Relaxed structures: I41md NbAs(101) on Fm-3m ZrO2(111)

2 cells of NbAs(101) on 4 of ZrO2(111), with [010] along [10-1]; the film is strained by +4.0% and +1.9% in the plane and −2.3% along its normal. The learned potential PET-MAD placed the film on the substrate, for up to three pairs of terminations. DFT then relaxed up to 6 Å on each side of the interface, with the rest of the substrate held and the rest of the film rigid, and the same atoms of each slab alone.

The interface (16 As, 16 Nb, 56 O and 28 Zr atoms), relaxed in r2SCAN+rVV10:
116
Lattice="3.5926 0 0 0 12.4452 0 0 0 48" pbc="T T F"
O 0.003 2.074 7.438
O 1.799 5.186 7.438
O 0.003 8.297 7.438
O 1.799 11.408 7.438
Zr 1.795 3.103 8.232
Zr 3.591 6.214 8.232
Zr 1.795 9.326 8.232
Zr 3.591 12.437 8.232
O 1.798 1.035 8.972
O 0.002 4.146 8.972
O 1.798 7.258 8.972
O 0.002 10.369 8.972
O 1.797 3.109 10.38
O 0.001 6.221 10.38
O 1.797 9.332 10.38
O 0.001 12.443 10.38
Zr 1.792 1.035 11.126
Zr 3.588 4.146 11.126
Zr 1.792 7.257 11.126
Zr 3.588 10.369 11.126
O 0.001 2.072 11.854
O 1.797 5.184 11.854
O 0.001 8.295 11.854
O 1.797 11.406 11.854
O 1.796 1.037 13.324
O 0 4.148 13.324
O 1.796 7.26 13.324
O 0 10.371 13.324
Zr 0 2.074 14.058
Zr 1.796 5.186 14.058
Zr 0 8.297 14.058
Zr 1.796 11.408 14.058
O 0 0 14.791
O 1.796 3.111 14.791
O 0 6.223 14.791
O 1.796 9.334 14.791
O 0 2.074 16.258
O 1.796 5.186 16.258
O 0 8.297 16.258
O 1.796 11.408 16.258
Zr 0 0 16.991
Zr 1.796 3.111 16.991
Zr 0 6.223 16.991
Zr 1.796 9.334 16.991
O 1.796 1.037 17.724
O 0 4.148 17.724
O 1.796 7.26 17.724
O 0 10.371 17.724
O 0 0 19.191
O 1.796 3.111 19.191
O 0 6.223 19.191
O 1.796 9.334 19.191
Zr 1.796 1.037 19.924
Zr 0 4.148 19.924
Zr 1.796 7.26 19.924
Zr 0 10.371 19.924
O 0 2.074 20.658
O 1.796 5.186 20.658
O 0 8.297 20.658
O 1.796 11.408 20.658
O 3.53 4.063 22.072
O 0.063 10.285 22.072
O 1.805 1.154 22.195
O 1.788 7.376 22.196
Zr 1.727 5.226 22.843
Zr 1.865 11.449 22.843
Zr 3.585 2.098 22.878
Zr 0.008 8.321 22.878
O 3.513 6.1 23.491
O 0.079 12.323 23.491
O 1.671 3.3 23.73
O 1.923 9.523 23.73
O 3.356 1.889 24.964
O 0.241 8.11 24.964
O 1.68 5.535 25.188
O 1.911 11.759 25.188
Zr 1.626 3.228 25.791
Zr 1.964 9.451 25.791
Zr 0.153 0.04 25.854
Zr 3.439 6.262 25.853
O 3.41 4.085 26.269
O 0.18 10.308 26.266
O 1.253 1.549 26.97
O 2.345 7.773 26.969
As 0.824 5.643 28.542
As 2.776 11.863 28.543
Nb 0.995 1.308 28.993
Nb 2.604 7.534 28.992
Nb 2.636 4.29 29.885
Nb 0.964 10.512 29.886
As 2.751 1.831 30.832
As 0.848 8.053 30.833
As 0.872 4.711 31.744
As 2.728 10.934 31.744
Nb 0.93 0.398 32.212
Nb 2.669 6.62 32.212
Nb 2.688 3.271 33.049
Nb 0.913 9.494 33.05
As 2.697 0.858 34.101
As 0.901 7.08 34.101
As 0.903 3.722 34.947
As 2.699 9.944 34.947
Nb 2.698 5.621 35.44
Nb 0.902 11.844 35.44
Nb 2.7 2.325 36.307
Nb 0.904 8.547 36.307
As 0.9 6.091 37.286
As 2.696 12.314 37.286
As 0.904 2.774 38.26
As 2.7 8.997 38.26
Nb 2.699 4.74 38.718
Nb 0.903 10.963 38.718
Nb 2.702 1.212 39.375
Nb 0.906 7.435 39.375
As 0.888 5.268 40.62
As 2.684 11.491 40.62

The strained slab of I41md NbAs(101) alone (16 As and 16 Nb atoms), relaxed in r2SCAN+rVV10:
32
Lattice="3.5926 0 0 0 12.4452 0 0 0 25.6" pbc="T T F"
As 0.905 5.391 6.553
As 2.701 11.902 6.708
Nb 0.905 1.209 7.443
Nb 2.701 7.03 7.475
Nb 0.905 10.647 8.141
Nb 2.701 4.292 8.174
As 0.905 8.113 9.047
As 2.701 1.858 9.158
As 0.905 4.726 10.036
As 2.701 10.95 10.014
Nb 0.904 0.401 10.48
Nb 2.701 6.653 10.454
Nb 2.701 3.284 11.347
Nb 0.905 9.489 11.311
As 2.7 0.861 12.377
As 0.904 7.083 12.377
As 0.905 3.724 13.224
As 2.702 9.947 13.224
Nb 2.701 5.624 13.717
Nb 0.904 11.847 13.717
Nb 2.703 2.328 14.583
Nb 0.907 8.55 14.583
As 0.902 6.094 15.562
As 2.699 12.317 15.562
As 0.907 2.777 16.536
As 2.703 8.999 16.536
Nb 2.702 4.743 16.995
Nb 0.905 10.965 16.995
Nb 2.705 1.215 17.652
Nb 0.908 7.437 17.652
As 0.891 5.271 18.897
As 2.687 11.494 18.897

The interface (16 As, 16 Nb, 56 O and 28 Zr atoms), relaxed in r2SCAN+rVV10:
116
Lattice="3.5926 0 0 0 12.4452 0 0 0 46.08" pbc="T T F"
O 0.003 2.074 6.847
O 1.799 5.186 6.847
O 0.003 8.297 6.847
O 1.799 11.408 6.847
Zr 1.795 3.103 7.641
Zr 3.591 6.214 7.641
Zr 1.795 9.326 7.641
Zr 3.591 12.437 7.641
O 1.798 1.035 8.381
O 0.002 4.146 8.381
O 1.798 7.258 8.381
O 0.002 10.369 8.381
O 1.797 3.109 9.788
O 0.001 6.221 9.788
O 1.797 9.332 9.788
O 0.001 12.443 9.788
Zr 1.792 1.035 10.534
Zr 3.588 4.146 10.534
Zr 1.792 7.257 10.534
Zr 3.588 10.369 10.534
O 0.001 2.072 11.263
O 1.797 5.184 11.263
O 0.001 8.295 11.263
O 1.797 11.406 11.263
O 1.796 1.037 12.733
O 0 4.148 12.733
O 1.796 7.26 12.733
O 0 10.371 12.733
Zr 0 2.074 13.466
Zr 1.796 5.186 13.466
Zr 0 8.297 13.466
Zr 1.796 11.408 13.466
O 0 0 14.2
O 1.796 3.111 14.2
O 0 6.223 14.2
O 1.796 9.334 14.2
O 0 2.074 15.666
O 1.796 5.186 15.666
O 0 8.297 15.666
O 1.796 11.408 15.666
Zr 0 0 16.4
Zr 1.796 3.111 16.4
Zr 0 6.223 16.4
Zr 1.796 9.334 16.4
O 1.796 1.037 17.133
O 0 4.148 17.133
O 1.796 7.26 17.133
O 0 10.371 17.133
O 0 0 18.6
O 1.796 3.111 18.6
O 0 6.223 18.6
O 1.796 9.334 18.6
Zr 1.796 1.037 19.333
Zr 0 4.148 19.333
Zr 1.796 7.26 19.333
Zr 0 10.371 19.333
O 0 2.074 20.066
O 1.796 5.186 20.066
O 0 8.297 20.066
O 1.796 11.408 20.066
O 1.728 0.952 21.487
O 1.864 7.175 21.487
O 3.569 4.263 21.599
O 0.024 10.486 21.599
Zr 3.49 2.105 22.262
Zr 1.79 5.207 22.278
Zr 0.103 8.327 22.262
Zr 1.802 11.43 22.278
O 1.681 2.998 22.897
O 1.912 9.221 22.897
O 3.459 0.176 23.152
O 0.133 6.398 23.152
O 2.013 5.008 24.374
O 1.58 11.23 24.374
O 3.406 2.412 24.565
O 0.186 8.634 24.565
Zr 3.328 0.083 25.227
Zr 1.557 3.159 25.232
Zr 0.264 6.306 25.227
Zr 2.035 9.382 25.232
O 1.532 0.971 25.744
O 2.06 7.194 25.744
O 0.625 4.687 26.444
O 2.966 10.909 26.444
As 2.714 2.69 27.716
As 0.877 8.912 27.715
As 0.928 0.022 28.68
Nb 0.877 4.305 28.738
As 2.663 6.244 28.681
Nb 2.714 10.527 28.738
Nb 2.702 1.41 29.87
Nb 0.889 7.633 29.87
As 2.692 3.901 30.797
As 0.899 10.124 30.797
As 0.908 1.013 31.779
As 2.683 7.235 31.779
Nb 0.893 5.319 32.187
Nb 2.697 11.542 32.187
Nb 2.694 2.463 33.052
Nb 0.898 8.686 33.052
As 2.692 4.896 34.098
As 0.896 11.119 34.098
As 0.897 2.102 34.949
As 2.693 8.324 34.949
Nb 2.695 0.175 35.352
Nb 0.898 6.398 35.352
Nb 2.694 3.442 36.353
Nb 0.898 9.665 36.353
As 2.695 5.947 37.148
As 0.898 12.17 37.148
As 0.899 2.983 38.385
As 2.695 9.205 38.385
Nb 2.695 0.888 38.611
Nb 0.899 7.111 38.611
Nb 2.691 4.818 39.303
Nb 0.895 11.041 39.303

The strained slab of I41md NbAs(101) alone (16 As and 16 Nb atoms), relaxed in r2SCAN+rVV10:
32
Lattice="3.5926 0 0 0 12.4452 0 0 0 25.6" pbc="T T F"
As 2.693 2.878 7.009
As 0.896 9.101 7.009
As 2.693 6.213 7.799
As 0.897 12.435 7.799
Nb 0.897 4.332 8.294
Nb 2.693 10.555 8.294
Nb 2.693 1.411 9.056
Nb 0.897 7.634 9.056
As 2.693 3.848 10.194
As 0.897 10.07 10.194
As 0.897 0.987 11.027
As 2.693 7.21 11.027
Nb 0.897 5.299 11.529
Nb 2.693 11.522 11.529
Nb 2.694 2.397 12.381
Nb 0.898 8.62 12.381
As 2.692 4.83 13.427
As 0.895 11.053 13.427
As 0.897 2.036 14.278
As 2.693 8.258 14.278
Nb 2.694 0.109 14.681
Nb 0.898 6.332 14.681
Nb 2.694 3.376 15.681
Nb 0.898 9.599 15.681
As 2.694 5.881 16.476
As 0.898 12.104 16.476
As 0.898 2.917 17.713
As 2.695 9.139 17.713
Nb 2.695 0.822 17.939
Nb 0.899 7.045 17.939
Nb 2.691 4.752 18.632
Nb 0.895 10.975 18.632
